Relaxed point defects in TaNb3N4 (P-6m2)

Each is one defect in a periodic cell, named by the atoms that it adds and removes. Nearby atoms may have rearranged, and its site needn't be the most stable one. Unless it was free, the lattice is the bulk crystal's, which may come from another functional.

Cu in place of one Ta atom (CuN36Nb27Ta8), relaxed in r2SCAN:
72
Lattice="0 -10.217 0 -8.8482 5.1085 0 -2.9494 -5.1085 -8.635" pbc="T T T"
Nb -7.383 -12.762 -8.634
Cu -11.793 -10.215 -8.634
Nb -10.321 -7.69 -8.632
Nb -7.357 -7.653 -8.634
Nb -11.794 -5.121 -8.634
Ta -8.845 -5.106 -8.627
Nb -5.87 -5.093 -8.632
Nb -10.344 -2.537 -8.632
N -5.896 -11.888 -7.206
N -2.946 -11.93 -7.203
N -7.344 -9.378 -7.206
N -4.447 -9.379 -7.206
N -8.844 -6.777 -7.198
N -5.884 -6.803 -7.204
N -10.292 -4.272 -7.197
N -7.399 -4.271 -7.197
N -8.856 -1.695 -7.203
N -10.252 -9.324 -7.141
N -2.946 -6.888 -7.141
N -4.489 -4.216 -7.141
Ta -5.895 -10.215 -5.759
Nb -2.944 -10.227 -5.752
Nb -10.312 -7.657 -5.754
Nb -7.36 -7.653 -5.752
Nb -4.419 -7.667 -5.758
Nb -5.902 -5.102 -5.753
Ta -2.946 -5.107 -5.846
Nb -10.32 -2.56 -5.753
Nb -4.427 -2.55 -5.757
Nb -7.381 -2.548 -5.752
Nb -8.84 0.006 -5.758
Ta -8.845 -5.107 -5.734
N -2.944 -11.919 -4.316
N -7.349 -9.376 -4.317
N -4.442 -9.376 -4.316
N -8.844 -6.775 -4.295
N -5.895 -6.807 -4.316
N -2.947 -6.775 -4.337
N -10.29 -4.273 -4.295
N -7.4 -4.272 -4.295
N -4.39 -4.272 -4.337
N -1.501 -4.273 -4.338
N -8.847 -1.702 -4.316
N -5.895 -1.677 -4.316
Nb -2.951 -10.211 -2.875
Nb -7.371 -7.667 -2.875
Nb -4.43 -7.653 -2.881
Nb -1.478 -7.657 -2.879
Nb -5.889 -5.102 -2.879
Ta -2.946 -5.107 -2.898
Nb -7.364 -2.55 -2.875
Nb -1.471 -2.56 -2.879
Nb -4.409 -2.548 -2.88
Nb -8.846 -0.01 -2.881
Ta -5.895 0.002 -2.873
Ta -8.845 -5.107 -2.786
N -1.539 -9.324 -1.492
N -7.302 -4.216 -1.493
N -8.845 3.329 -1.492
N -5.906 -6.803 -1.429
N -2.947 -6.777 -1.435
N -4.392 -4.271 -1.435
N -1.499 -4.272 -1.435
N -8.845 -1.713 -1.429
N -5.895 -1.67 -1.427
N -2.935 -1.695 -1.429
N -7.344 0.838 -1.427
N -4.447 0.839 -1.427
Nb -1.47 -7.69 0
Nb -5.921 -5.093 0
Ta -2.946 -5.107 -0.005
Nb -1.446 -2.537 0

Cu in place of one Nb atom (CuN36Nb26Ta9), relaxed in r2SCAN:
72
Lattice="0 -10.217 0 -8.8482 5.1085 0 -2.9494 -5.1085 -8.635" pbc="T T T"
Nb -4.392 -12.749 -8.633
Nb -8.868 -10.21 -8.633
Ta -5.901 -10.212 -8.634
Cu -10.337 -7.65 -8.634
Ta -8.838 -5.135 -8.632
Nb -5.888 -5.107 -8.634
Nb -10.316 -2.559 -8.634
Nb -7.374 -2.549 -8.629
N -5.905 -11.896 -7.196
N -10.338 -9.467 -7.152
N -7.358 -9.371 -7.203
N -4.444 -9.369 -7.203
N -5.889 -6.811 -7.205
N -2.952 -6.791 -7.204
N -8.765 -6.741 -7.152
N -10.297 -4.279 -7.203
N -7.389 -4.257 -7.197
N -4.389 -4.262 -7.204
N -8.838 -1.707 -7.198
N -3.023 -11.873 -7.146
Ta -5.902 -10.213 -5.751
Nb -2.956 -10.221 -5.758
Nb -10.323 -7.659 -5.84
Nb -4.426 -7.658 -5.758
Nb -7.362 -7.648 -5.76
Ta -8.835 -5.105 -5.755
Nb -5.891 -5.106 -5.751
Ta -2.942 -5.115 -5.759
Nb -10.314 -2.556 -5.752
Nb -4.421 -2.541 -5.754
Nb -8.85 -0.013 -5.756
Nb -7.374 -2.549 -5.737
N -2.937 -11.922 -4.335
N -4.442 -9.376 -4.317
N -8.852 -6.79 -4.336
N -5.896 -6.809 -4.316
N -2.946 -6.785 -4.316
N -10.297 -4.268 -4.316
N -7.39 -4.258 -4.296
N -4.4 -4.264 -4.315
N -1.494 -4.259 -4.336
N -8.836 -1.706 -4.297
N -5.903 -1.68 -4.297
N -7.352 0.84 -4.317
Nb -2.94 -10.218 -2.881
Nb -7.368 -7.665 -2.881
Nb -4.425 -7.657 -2.874
Nb -1.471 -7.649 -2.874
Ta -8.841 -5.116 -2.878
Nb -5.902 -5.12 -2.873
Ta -2.951 -5.102 -2.881
Nb -1.476 -2.55 -2.896
Nb -4.411 -2.54 -2.877
Nb -8.855 -0.003 -2.879
Ta -5.886 0.002 -2.874
Nb -7.374 -2.55 -2.793
N -7.389 -4.359 -1.481
N -8.922 -1.656 -1.487
N -5.815 -1.633 -1.48
N -1.439 -9.371 -1.429
N -5.891 -6.814 -1.428
N -2.953 -6.787 -1.43
N -4.408 -4.262 -1.43
N -1.495 -4.258 -1.436
N -2.938 -1.704 -1.435
N -7.348 0.829 -1.429
N -4.44 0.849 -1.428
N -8.853 3.425 -1.435
Ta -8.816 -5.098 0
Nb 0.001 -5.141 0
Nb -1.477 -2.55 -0.004
Nb -4.437 -2.534 0

Cu in place of one N atom (CuN35Nb27Ta9), relaxed in r2SCAN:
72
Lattice="0 -10.217 0 -8.8482 5.1085 0 -2.9494 -5.1085 -8.635" pbc="T T T"
Nb -4.409 -12.769 -8.632
Nb -10.294 -7.679 -8.631
Nb -11.793 -5.125 -8.631
Ta -8.847 -5.096 -8.634
Nb -7.383 -2.551 -8.633
N -5.883 -11.895 -7.196
N -2.928 -11.932 -7.196
N -10.37 -9.423 -7.196
N -4.438 -9.391 -7.196
Cu -7.544 -9.267 -7.196
N -2.966 -6.796 -7.196
N -8.822 -6.741 -7.196
N -5.88 -6.743 -7.198
N -10.31 -4.28 -7.195
N -7.395 -4.251 -7.196
N -4.397 -4.257 -7.197
N -8.898 -1.753 -7.194
Nb -2.944 -10.231 -5.759
Nb -10.294 -7.679 -5.761
Nb -4.432 -7.656 -5.759
Ta -8.847 -5.096 -5.755
Nb -5.882 -5.076 -5.756
Ta -2.959 -5.116 -5.758
Nb -10.342 -2.585 -5.751
Nb -7.382 -2.551 -5.756
Nb -4.408 -2.551 -5.761
Ta -5.872 -10.233 -5.719
Nb -7.314 -7.526 -5.701
Nb -8.936 -0.121 -5.696
N -2.936 -11.923 -4.329
N -4.435 -9.379 -4.31
N -8.857 -6.774 -4.299
N -5.863 -6.785 -4.289
N -2.951 -6.795 -4.314
N -10.303 -4.277 -4.317
N -7.391 -4.264 -4.313
N -4.395 -4.262 -4.322
N -1.51 -4.268 -4.298
N -8.854 -1.75 -4.282
N -5.893 -1.686 -4.309
N -7.347 0.832 -4.28
Nb -2.942 -10.219 -2.886
Nb -7.366 -7.669 -2.875
Nb -4.418 -7.666 -2.878
Nb -1.469 -7.668 -2.871
Ta -8.846 -5.11 -2.878
Nb -5.889 -5.112 -2.882
Ta -2.951 -5.107 -2.883
Nb -7.375 -2.558 -2.871
Nb -4.41 -2.552 -2.89
Nb -1.472 -2.551 -2.886
Nb -8.843 -0.013 -2.867
Ta -5.901 0.001 -2.874
N -5.903 -6.855 -1.468
N -7.411 -4.268 -1.458
N -4.394 -4.27 -1.477
N -5.907 -1.667 -1.459
N -2.911 -1.674 -1.475
N -1.447 -9.373 -1.44
N -2.943 -6.795 -1.447
N -1.486 -4.271 -1.447
N -8.839 -1.712 -1.427
N -7.355 0.829 -1.434
N -4.439 0.845 -1.443
N -8.851 3.424 -1.443
Nb -5.987 -5.228 -0.056
Nb -4.363 -2.418 -0.06
Ta -2.922 -5.124 -0.038
Nb -1.482 -2.548 0
Nb -2.932 0.032 -0.005
Ta -0.011 -0.007 -0.001
Nb -7.393 2.523 -0.001
